Relaxed structures from a DFT study of a single Cu adatom on one layer of pseudomorphic Ir on Cu(111)

They can include metastable forms and reference structures, such as a clean host or a free molecule. Learned potentials proposed many of the starting structures, and made any amorphous part.

A clean slab (Cu48Ir16), relaxed in r2SCAN+rVV10 with the first 32 atoms held:
64
Lattice="10.0709 0 0 5.0354 8.7217 0 0 0 21.7" pbc="T T F"
Cu 1.259 0.727 2
Cu 3.777 0.727 2
Cu 6.294 0.727 2
Cu 8.812 0.727 2
Cu 2.518 2.907 2
Cu 5.035 2.907 2
Cu 7.553 2.907 2
Cu 10.071 2.907 2
Cu 3.777 5.088 2
Cu 6.294 5.088 2
Cu 8.812 5.088 2
Cu 11.33 5.088 2
Cu 5.035 7.268 2
Cu 7.553 7.268 2
Cu 10.071 7.268 2
Cu 12.589 7.268 2
Cu 2.518 1.454 4.056
Cu 5.035 1.454 4.056
Cu 7.553 1.454 4.056
Cu 10.071 1.454 4.056
Cu 3.777 3.634 4.056
Cu 6.294 3.634 4.056
Cu 8.812 3.634 4.056
Cu 11.33 3.634 4.056
Cu 5.035 5.814 4.056
Cu 7.553 5.814 4.056
Cu 10.071 5.814 4.056
Cu 12.589 5.814 4.056
Cu 6.294 7.995 4.056
Cu 8.812 7.995 4.056
Cu 11.33 7.995 4.056
Cu 13.848 7.995 4.056
Cu 0 0 6.101
Cu 2.518 0 6.101
Cu 5.035 0 6.101
Cu 7.553 0 6.101
Cu 1.259 2.18 6.101
Cu 3.777 2.18 6.101
Cu 6.294 2.18 6.101
Cu 8.812 2.18 6.101
Cu 2.518 4.361 6.101
Cu 5.035 4.361 6.101
Cu 7.553 4.361 6.101
Cu 10.071 4.361 6.101
Cu 3.777 6.541 6.101
Cu 6.294 6.541 6.101
Cu 8.812 6.541 6.101
Cu 11.33 6.541 6.101
Ir 1.259 0.727 8.302
Ir 3.777 0.727 8.302
Ir 6.294 0.727 8.302
Ir 8.812 0.727 8.302
Ir 2.518 2.907 8.302
Ir 5.035 2.907 8.302
Ir 7.553 2.907 8.302
Ir 10.071 2.907 8.302
Ir 3.777 5.088 8.302
Ir 6.294 5.088 8.302
Ir 8.812 5.088 8.302
Ir 11.33 5.088 8.302
Ir 5.035 7.268 8.302
Ir 7.553 7.268 8.302
Ir 10.071 7.268 8.302
Ir 12.589 7.268 8.302

A clean slab (Cu48Ir16), relaxed in PBEsol with the first 32 atoms held:
64
Lattice="10.08 0 0 5.04 8.7295 0 0 0 21.7195" pbc="T T F"
Cu 1.26 0.727 2.002
Cu 3.78 0.727 2.002
Cu 6.3 0.727 2.002
Cu 8.82 0.727 2.002
Cu 2.52 2.91 2.002
Cu 5.04 2.91 2.002
Cu 7.56 2.91 2.002
Cu 10.08 2.91 2.002
Cu 3.78 5.092 2.002
Cu 6.3 5.092 2.002
Cu 8.82 5.092 2.002
Cu 11.34 5.092 2.002
Cu 5.04 7.275 2.002
Cu 7.56 7.275 2.002
Cu 10.08 7.275 2.002
Cu 12.6 7.275 2.002
Cu 2.52 1.455 4.059
Cu 5.04 1.455 4.059
Cu 7.56 1.455 4.059
Cu 10.08 1.455 4.059
Cu 3.78 3.637 4.059
Cu 6.3 3.637 4.059
Cu 8.82 3.637 4.059
Cu 11.34 3.637 4.059
Cu 5.04 5.82 4.059
Cu 7.56 5.82 4.059
Cu 10.08 5.82 4.059
Cu 12.6 5.82 4.059
Cu 6.3 8.002 4.059
Cu 8.82 8.002 4.059
Cu 11.34 8.002 4.059
Cu 13.86 8.002 4.059
Cu 0 0 6.109
Cu 2.52 0 6.109
Cu 5.04 0 6.109
Cu 7.56 0 6.109
Cu 1.26 2.182 6.109
Cu 3.78 2.182 6.109
Cu 6.3 2.182 6.109
Cu 8.82 2.182 6.109
Cu 2.52 4.365 6.109
Cu 5.04 4.365 6.109
Cu 7.56 4.365 6.109
Cu 10.08 4.365 6.109
Cu 3.78 6.547 6.109
Cu 6.3 6.547 6.109
Cu 8.82 6.547 6.109
Cu 11.34 6.547 6.109
Ir 1.26 0.727 8.303
Ir 3.78 0.727 8.303
Ir 6.3 0.727 8.303
Ir 8.82 0.727 8.303
Ir 2.52 2.91 8.303
Ir 5.04 2.91 8.303
Ir 7.56 2.91 8.303
Ir 10.08 2.91 8.303
Ir 3.78 5.092 8.303
Ir 6.3 5.092 8.303
Ir 8.82 5.092 8.303
Ir 11.34 5.092 8.303
Ir 5.04 7.275 8.303
Ir 7.56 7.275 8.303
Ir 10.08 7.275 8.303
Ir 12.6 7.275 8.303

A clean slab (Cu48Ir16), relaxed in RPBE with the first 32 atoms held:
64
Lattice="10.3891 0 0 5.1946 8.9972 0 0 0 22.3857" pbc="T T F"
Cu 1.299 0.75 2.063
Cu 3.896 0.75 2.063
Cu 6.493 0.75 2.063
Cu 9.091 0.75 2.063
Cu 2.597 2.999 2.063
Cu 5.195 2.999 2.063
Cu 7.792 2.999 2.063
Cu 10.389 2.999 2.063
Cu 3.896 5.248 2.063
Cu 6.493 5.248 2.063
Cu 9.091 5.248 2.063
Cu 11.688 5.248 2.063
Cu 5.195 7.498 2.063
Cu 7.792 7.498 2.063
Cu 10.389 7.498 2.063
Cu 12.986 7.498 2.063
Cu 2.597 1.5 4.184
Cu 5.195 1.5 4.184
Cu 7.792 1.5 4.184
Cu 10.389 1.5 4.184
Cu 3.896 3.749 4.184
Cu 6.493 3.749 4.184
Cu 9.091 3.749 4.184
Cu 11.688 3.749 4.184
Cu 5.195 5.998 4.184
Cu 7.792 5.998 4.184
Cu 10.389 5.998 4.184
Cu 12.986 5.998 4.184
Cu 6.493 8.248 4.184
Cu 9.091 8.248 4.184
Cu 11.688 8.248 4.184
Cu 14.285 8.248 4.184
Cu 0 0 6.293
Cu 2.597 0 6.293
Cu 5.195 0 6.293
Cu 7.792 0 6.293
Cu 1.299 2.249 6.293
Cu 3.896 2.249 6.293
Cu 6.493 2.249 6.293
Cu 9.091 2.249 6.293
Cu 2.597 4.499 6.293
Cu 5.195 4.499 6.293
Cu 7.792 4.499 6.293
Cu 10.389 4.499 6.293
Cu 3.896 6.748 6.293
Cu 6.493 6.748 6.293
Cu 9.091 6.748 6.293
Cu 11.688 6.748 6.293
Ir 1.299 0.75 8.517
Ir 3.896 0.75 8.517
Ir 6.493 0.75 8.517
Ir 9.091 0.75 8.517
Ir 2.597 2.999 8.517
Ir 5.195 2.999 8.517
Ir 7.792 2.999 8.517
Ir 10.389 2.999 8.517
Ir 3.896 5.248 8.517
Ir 6.493 5.248 8.517
Ir 9.091 5.248 8.517
Ir 11.688 5.248 8.517
Ir 5.195 7.498 8.517
Ir 7.792 7.498 8.517
Ir 10.389 7.498 8.517
Ir 12.986 7.498 8.517
